Relaxed point defects in PbZn2Ag3O6 (C2/m)

Each is one defect in a periodic cell, named by the atoms that it adds and removes. Nearby atoms may have rearranged, and its site needn't be the most stable one. Unless it was free, the lattice is the bulk crystal's, which may come from another functional.

One O vacancy (Ag15O29Pb5Zn10), relaxed in r2SCAN:
59
Lattice="0 -9.4925 0 7.2893 0 -6.2384 6.3851 4.7462 6.2371" pbc="T T T"
O 6.338 -7.86 -5.157
O 6.46 -4.761 -5.179
O 6.355 -1.651 -5.17
Ag 6.424 -4.731 -3.158
Ag 3.642 -9.467 -3.098
Ag 6.325 -7.88 -3.114
Ag 3.659 -6.378 -3.07
Ag 9.125 -6.392 -3.107
Ag 3.659 -3.144 -3.083
Ag 9.126 -3.133 -3.102
Ag 6.406 -1.63 -3.149
Ag 9.123 0.051 -3.112
O 9.116 -6.397 -1.066
O 11.765 -4.76 -1.081
O 6.37 -4.694 -1.128
O 9.172 -3.11 -1.067
O 6.445 -1.667 -1.115
O 11.848 -1.618 -1.081
O 9.018 0.015 -1.064
O 11.871 1.624 -1.074
O 3.711 -6.451 -0.984
O 3.7 -3.116 -1.036
O 3.59 0.059 -1.03
O 6.334 1.648 -1.043
Zn 5.531 -6.209 -0.151
Zn 2.585 -7.904 -0.139
Pb 5.511 -0.082 -0.104
Pb 2.734 -4.748 0.04
Pb 8.228 -4.735 0.012
Zn 5.48 -3.178 -0.002
Zn 10.939 -3.154 0.007
Zn 2.716 -1.582 0.035
Zn 8.237 -1.592 0
Zn 13.642 -1.581 -0.008
Pb 10.925 0.016 0.013
Zn 8.196 1.594 0.038
Zn 10.932 3.146 -0.001
Pb 13.645 4.733 0.004
O 1.848 -6.433 1.092
O 7.184 -6.382 1.066
O 4.639 -4.806 1.087
O 10.089 -4.755 1.1
O 1.797 -3.109 1.098
O 7.246 -3.097 1.056
O 4.526 -1.568 1.089
O 9.982 -1.613 1.117
O 7.278 0.044 1.094
O 1.91 0.055 1.075
O 9.981 1.64 1.117
Ag 4.48 1.708 3.034
Ag 4.563 -4.801 3.126
Ag 7.246 -3.13 3.088
Ag 4.547 -1.511 3.129
Ag 7.24 0.023 3.131
Ag 7.231 3.137 3.111
O 7.233 -3.106 5.124
O 7.264 -0.02 5.166
O 7.341 3.124 5.153
Zn 6.381 1.574 6.208
